FrAg3S2 (P-3m1)

This crystal was modelled from FrCu3S2 (P-3m1; itself a constructed crystal) by replacing Cu by Ag.

We optimised the atoms and lattice with plane-wave r2SCAN in our DFT code, keeping the symmetry. We then ran the hybrid HSE06 (VASP) on the result. For comparison we relaxed it with PBEsol (VASP) and the machine-learned potential PET-MAD-S 1.6.

Computing times, on virtual CPUs of a shared AMD EPYC server
Method | k-points | One run
r2SCAN (our DFT code) | 5×5×4 | 31 s on 1 CPU
PBEsol (VASP) | 5×5×4 | not given
r2SCAN+SOC (our DFT code) | 5×5×4 | 38 s on 1 CPU
TM (VASP) | 5×5×4 | not given
HSE06 (VASP) | 3×3×2 | not given
PBEsol0 (our DFT code) | 3×3×2 | 46 s on 1 CPU
PET-MAD-S 1.6 | n/a | under 1 s on 1 CPU
One run is the wall time to compute the 6-atom cell from scratch, at fixed geometry with those k-points, plus any analysis of its bands, orbitals and charges, which differs between methods.

The formation energy's elemental references include the S8 molecule.

The crystal is trigonal (P-3m1). Its primitive cell in extended XYZ format, in Å:
6
Lattice="5.9285 0 0 -2.9643 5.1343 0 0 0 6.4025" pbc="T T T"
S 0 3.423 1.541
S 2.964 1.711 4.862
Ag 2.964 0 3.201
Ag -1.482 2.567 3.201
Ag 1.482 2.567 3.201
Fr 0 0 0

At 0 K, r2SCAN finds no imaginary vibration at the zone centre.

Band gap (eV): r2SCAN gives 2.38, HSE06 gives 3.04, PBEsol gives 1.96
Formation energy (eV/atom): r2SCAN gives −0.528, PBEsol gives −0.408, PET-MAD-S 1.6 gives −0.505
Volume per atom (Å³): r2SCAN gives 32.48, PBEsol gives 30.93, PET-MAD-S 1.6 gives 32.10
Mean static permittivity: r2SCAN gives 6.4, PBEsol gives 7.3
Bulk modulus (GPa): PBEsol gives 13, PET-MAD-S 1.6 gives 15
Harmonic-mean electron mass (m_e): r2SCAN gives 0.500

In r2SCAN the gap is indirect; the valence edge is mainly S p and Ag d; the conduction edge is mainly Fr s and Ag p. TM in the program VASP disagrees on the volume per atom, giving 28.60 Å³. BLYP+D4+SOC in our DFT code has no result, as it relaxes the crystal to another structure.